Relaxed structures from a DFT study of the reaction O-H* + O-Hf(NMe2)3* → (O)2Hf(NMe2)2* + HNMe2 (later ligand exchange; following O-H* + Hf(NMe2)4 → O-Hf(NMe2)3* + HNMe2; the grafted Hf is bonded to two O and one OH of the surface) on hydroxylated monoclinic ZrO2(001), with 7.5 bridging OH per nm²

They can include metastable forms and reference structures, such as a clean host or a free molecule. Learned potentials proposed many of the starting structures, and made any amorphous part.

A slab (C4H26HfN2O72Zr32), relaxed in r2SCAN+rVV10 with the first 36 atoms held:
137
Lattice="10.2553 0 0 0 10.4642 0 0 0 27.5" pbc="T T F"
H 3.344 1.965 6.001
H 8.471 1.965 6.001
H 3.344 7.197 6
H 8.47 7.197 6.002
O 3.894 1.322 6.456
O 9.021 1.323 6.457
O 3.894 6.554 6.456
O 9.021 6.554 6.456
H 0.603 0.282 6.557
H 5.73 0.278 6.562
H 0.602 5.511 6.561
H 5.73 5.51 6.561
O 4.349 3.903 6.783
O 9.478 3.904 6.783
O 4.349 9.136 6.783
O 9.477 9.136 6.783
O 1.222 0.825 7.076
O 6.349 0.824 7.078
O 1.222 6.057 7.077
O 6.349 6.056 7.077
Zr 3.026 5.014 7.702
Zr 8.153 5.014 7.702
Zr 3.026 10.246 7.702
Zr 8.154 10.246 7.702
Zr 5.121 2.435 7.93
Zr 10.249 2.435 7.93
Zr 5.122 7.667 7.93
Zr 10.249 7.667 7.93
O 1.74 3.493 8.247
O 6.868 3.492 8.246
O 1.74 8.725 8.247
O 6.868 8.724 8.246
O 3.649 1.244 9.036
O 8.777 1.244 9.037
O 3.649 6.476 9.036
O 8.777 6.476 9.036
O 4.072 3.926 9.344
O 4.068 9.151 9.336
O 9.195 9.155 9.339
O 9.193 3.923 9.359
O 0.867 1.637 9.831
O 5.993 1.641 9.834
O 0.863 6.866 9.841
O 5.987 6.874 9.844
Zr 2.489 2.81 10.237
Zr 2.498 8.028 10.239
Zr 7.624 8.031 10.237
Zr 7.612 2.81 10.252
Zr 4.765 0.219 10.662
Zr 9.883 0.234 10.666
Zr 4.772 5.454 10.681
Zr 9.891 5.461 10.685
O 1.314 4.29 10.998
O 6.467 4.313 10.993
O 1.301 9.503 10.989
O 6.441 9.505 10.99
O 3.191 1.341 11.614
O 8.32 1.355 11.628
O 3.201 6.573 11.637
O 8.323 6.581 11.636
O 3.653 3.889 11.931
O 3.656 9.116 11.922
O 8.787 9.126 11.93
O 8.791 3.904 11.997
O 0.407 0.943 12.531
O 5.544 0.931 12.516
O 0.425 6.18 12.559
O 5.549 6.165 12.578
Zr 2.101 5.004 12.894
Zr 7.239 5.012 12.93
Zr 2.074 10.209 12.87
Zr 7.22 10.221 12.885
Zr 4.317 2.379 13.264
Zr 9.473 2.403 13.324
Zr 4.355 7.657 13.311
Zr 9.469 7.668 13.301
O 6.011 3.53 13.602
O 0.898 3.545 13.662
O 0.887 8.779 13.706
O 5.995 8.813 13.705
O 2.756 1.256 14.194
O 7.904 1.269 14.214
O 7.933 6.546 14.233
O 2.806 6.509 14.251
O 3.211 9.181 14.509
O 8.353 9.218 14.547
O 3.252 3.944 14.559
O 8.329 3.98 14.708
O 5.101 1.63 15.18
O 0.025 1.659 15.231
O 0.009 6.966 15.269
O 5.092 7.004 15.321
Zr 6.698 2.822 15.543
Zr 1.666 2.815 15.589
Zr 1.773 7.964 15.591
Zr 6.862 8.033 15.635
Zr 3.784 0.218 15.84
Zr 8.903 0.308 15.889
Zr 4.013 5.361 15.873
Zr 9.059 5.542 15.95
O 0.511 4.296 16.349
O 5.662 4.302 16.353
O 0.47 9.576 16.411
O 5.58 9.629 16.484
O 2.587 1.433 16.788
O 7.737 1.636 16.791
O 7.612 6.625 16.788
O 2.466 6.42 16.856
H 1.048 10.049 17.03
O 2.916 9.099 17.075
H 6.159 10.053 17.136
O 8.012 9.274 17.152
O 3.056 3.994 17.278
H 3.429 3.163 17.6
H 3.498 8.515 17.569
H 8.597 8.652 17.594
O 9.687 5.716 18.037
Hf 1.386 5.023 18.217
H 0.108 1.485 18.47
H 9.368 2.95 18.506
H 9.138 6.251 18.614
H 1.725 7.992 18.851
C 10.159 2.419 19.034
N 1.097 3.222 19.164
H 2.396 1.561 19.306
C 2.142 2.487 19.843
C 1.942 7.6 19.845
H 3.053 3.088 19.935
N 1.862 6.154 19.876
H 9.764 2.107 20.012
H 2.939 7.97 20.137
H 1.224 8.055 20.545
H 1.841 2.207 20.864
C 1.994 5.691 21.244
H 1.866 4.612 21.306
H 2.979 5.948 21.663
H 1.24 6.157 21.897

A slab (C4H26HfN2O72Zr32), relaxed in r2SCAN+rVV10 with the first 36 atoms held:
137
Lattice="10.2553 0 0 0 10.4642 0 0 0 27.5" pbc="T T F"
H 3.344 1.965 6.001
H 8.471 1.965 6.001
H 3.344 7.197 6
H 8.47 7.197 6.002
O 3.894 1.322 6.456
O 9.021 1.323 6.457
O 3.894 6.554 6.456
O 9.021 6.554 6.456
H 0.603 0.282 6.557
H 5.73 0.278 6.562
H 0.602 5.511 6.561
H 5.73 5.51 6.561
O 4.349 3.903 6.783
O 9.478 3.904 6.783
O 4.349 9.136 6.783
O 9.477 9.136 6.783
O 1.222 0.825 7.076
O 6.349 0.824 7.078
O 1.222 6.057 7.077
O 6.349 6.056 7.077
Zr 3.026 5.014 7.702
Zr 8.153 5.014 7.702
Zr 3.026 10.246 7.702
Zr 8.154 10.246 7.702
Zr 5.121 2.435 7.93
Zr 10.249 2.435 7.93
Zr 5.122 7.667 7.93
Zr 10.249 7.667 7.93
O 1.74 3.493 8.247
O 6.868 3.492 8.246
O 1.74 8.725 8.247
O 6.868 8.724 8.246
O 3.649 1.244 9.036
O 8.777 1.244 9.037
O 3.649 6.476 9.036
O 8.777 6.476 9.036
O 4.073 3.928 9.333
O 9.195 3.925 9.345
O 4.066 9.154 9.335
O 9.199 9.155 9.334
O 0.869 1.628 9.829
O 0.863 6.861 9.84
O 5.981 1.652 9.852
O 5.983 6.882 9.86
Zr 2.498 2.8 10.23
Zr 7.619 2.809 10.25
Zr 2.494 8.027 10.237
Zr 7.631 8.031 10.24
Zr 4.76 0.216 10.665
Zr 9.884 0.229 10.668
Zr 4.773 5.447 10.687
Zr 9.877 5.457 10.681
O 1.297 4.273 10.999
O 6.461 4.307 10.995
O 1.298 9.497 11.002
O 6.453 9.523 10.971
O 3.187 1.33 11.613
O 8.313 1.336 11.625
O 3.188 6.569 11.642
O 8.306 6.566 11.649
O 3.655 3.869 11.888
O 8.792 3.89 11.944
O 3.649 9.109 11.912
O 8.794 9.094 11.917
O 0.413 0.953 12.533
O 5.521 0.894 12.558
O 5.507 6.124 12.619
O 0.411 6.184 12.559
Zr 2.088 4.995 12.854
Zr 7.248 5 12.928
Zr 2.083 10.237 12.86
Zr 7.225 10.22 12.858
Zr 4.36 2.414 13.277
Zr 9.474 2.429 13.329
Zr 9.451 7.636 13.331
Zr 4.33 7.659 13.312
O 6.054 3.5 13.627
O 5.998 8.764 13.648
O 0.873 3.591 13.712
O 0.845 8.806 13.737
O 2.778 1.3 14.19
O 7.883 1.296 14.206
O 2.72 6.523 14.272
O 7.914 6.542 14.272
O 3.26 3.977 14.426
O 3.192 9.23 14.482
O 8.325 9.212 14.474
O 8.366 3.998 14.574
O 10.231 1.68 15.238
O 5.06 1.788 15.311
O 4.987 7.073 15.339
O 10.248 6.946 15.403
Zr 1.708 2.791 15.589
Zr 6.853 2.779 15.583
Zr 6.807 8.009 15.587
Zr 1.699 8.067 15.582
Zr 8.931 0.208 15.822
Zr 3.788 0.255 15.838
Zr 3.843 5.386 15.78
Zr 8.941 5.457 16.094
O 5.665 4.516 16.233
O 0.517 9.675 16.436
O 5.61 9.688 16.395
O 0.376 4.124 16.564
H 6.274 5.191 16.635
O 2.391 1.278 16.757
O 7.619 1.307 16.768
O 7.382 6.5 16.788
H 1.145 10.332 16.814
H 6.247 10.271 16.849
O 2.471 6.558 16.941
O 2.898 3.972 16.95
O 2.97 9.105 17.048
O 8.05 9.102 17.001
O 7.924 3.845 17.141
H 3.607 8.477 17.401
H 8.468 3.152 17.526
H 8.488 8.52 17.624
Hf 1.521 5.097 17.929
H 10.222 8.062 18.13
N 9.821 5.989 18.345
C 9.77 7.36 18.835
H 8.73 7.657 19.049
H 9.358 4.091 19.203
H 2.516 2.541 19.284
H 8.067 5.29 19.328
C 9.154 5.153 19.359
N 2.115 4.537 19.797
H 0.043 7.476 19.793
C 2.519 3.195 20.16
H 9.515 5.407 20.364
H 3.537 3.183 20.577
H 1.914 6.473 20.599
H 1.85 2.758 20.918
C 2.172 5.454 20.912
H 3.181 5.497 21.349
H 1.478 5.176 21.72

A slab (C4H26HfN2O72Zr32), relaxed in r2SCAN+rVV10 with the first 36 atoms held:
137
Lattice="10.2553 0 0 0 10.4642 0 0 0 27.5" pbc="T T F"
H 3.344 1.965 6.001
H 8.471 1.965 6.001
H 3.344 7.197 6
H 8.47 7.197 6.002
O 3.894 1.322 6.456
O 9.021 1.323 6.457
O 3.894 6.554 6.456
O 9.021 6.554 6.456
H 0.603 0.282 6.557
H 5.73 0.278 6.562
H 0.602 5.511 6.561
H 5.73 5.51 6.561
O 4.349 3.903 6.783
O 9.478 3.904 6.783
O 4.349 9.136 6.783
O 9.477 9.136 6.783
O 1.222 0.825 7.076
O 6.349 0.824 7.078
O 1.222 6.057 7.077
O 6.349 6.056 7.077
Zr 3.026 5.014 7.702
Zr 8.153 5.014 7.702
Zr 3.026 10.246 7.702
Zr 8.154 10.246 7.702
Zr 5.121 2.435 7.93
Zr 10.249 2.435 7.93
Zr 5.122 7.667 7.93
Zr 10.249 7.667 7.93
O 1.74 3.493 8.247
O 6.868 3.492 8.246
O 1.74 8.725 8.247
O 6.868 8.724 8.246
O 3.649 1.244 9.036
O 8.777 1.244 9.037
O 3.649 6.476 9.036
O 8.777 6.476 9.036
O 4.071 3.925 9.338
O 4.068 9.152 9.334
O 9.197 9.156 9.333
O 9.192 3.92 9.366
O 0.869 1.631 9.818
O 5.991 1.641 9.846
O 0.867 6.856 9.841
O 5.988 6.872 9.842
Zr 2.488 2.806 10.232
Zr 2.497 8.028 10.239
Zr 7.626 8.03 10.229
Zr 7.614 2.808 10.263
Zr 4.761 0.217 10.665
Zr 9.879 0.24 10.665
Zr 4.776 5.45 10.678
Zr 9.895 5.454 10.692
O 1.3 4.261 11.03
O 6.467 4.304 11.001
O 1.299 9.509 10.984
O 6.43 9.499 10.995
O 3.191 1.339 11.608
O 8.313 1.347 11.64
O 3.198 6.563 11.637
O 8.323 6.575 11.623
O 3.657 3.88 11.906
O 3.652 9.102 11.912
O 8.776 9.127 11.908
O 8.791 3.906 12.02
O 0.431 0.989 12.506
O 5.521 0.91 12.553
O 5.538 6.145 12.576
O 0.428 6.189 12.563
Zr 2.089 10.235 12.847
Zr 2.114 5.003 12.904
Zr 7.237 5.006 12.944
Zr 7.201 10.211 12.878
Zr 4.323 2.416 13.271
Zr 4.342 7.633 13.313
Zr 9.439 7.658 13.271
Zr 9.493 2.406 13.356
O 6.048 3.5 13.627
O 0.848 8.824 13.681
O 5.988 8.777 13.71
O 0.865 3.611 13.757
O 2.787 1.28 14.183
O 7.864 1.283 14.229
O 7.895 6.561 14.194
O 2.783 6.534 14.256
O 3.294 3.98 14.489
O 3.197 9.21 14.47
O 8.33 9.22 14.504
O 8.338 3.981 14.772
O 0 1.602 15.199
O 5.061 1.706 15.278
O 5.081 6.958 15.333
O 10.163 7.025 15.261
Zr 6.766 2.725 15.533
Zr 1.681 8.061 15.532
Zr 1.737 2.745 15.595
Zr 6.873 7.937 15.59
Zr 3.803 0.162 15.849
Zr 8.911 0.246 15.868
Zr 3.873 5.404 15.969
Zr 9.19 5.488 16.037
O 5.786 4.403 16.42
O 0.468 9.637 16.444
O 5.636 9.603 16.425
O 0.404 4.054 16.581
H 6.409 5.16 16.636
O 2.386 1.139 16.736
O 2.103 6.433 16.674
O 7.524 6.37 16.737
O 7.758 1.573 16.818
H 1.123 10.294 16.783
O 2.889 3.77 16.963
O 2.981 8.963 17.021
O 8.036 9.113 17.073
H 6.199 9.984 17.113
H 3.533 8.311 17.468
H 8.595 8.573 17.637
Hf 1.692 4.986 18.035
O 3.837 5.834 18.137
N 9.845 5.798 18.238
H 0.109 7.845 18.378
H 8.973 3.876 18.484
H 4.438 5.276 18.644
C 9.791 7.084 18.919
C 8.975 4.862 18.964
H 7.942 5.236 18.989
H 8.75 7.424 19.038
H 0.976 2.696 19.156
H 10.205 7.016 19.937
N 1.903 4.406 19.98
H 9.314 4.721 19.998
C 1.409 3.049 20.107
H 2.212 2.34 20.357
H 0.617 2.951 20.865
H 2.974 5.879 20.994
C 2.561 4.882 21.166
H 3.39 4.221 21.467
H 1.877 4.945 22.026
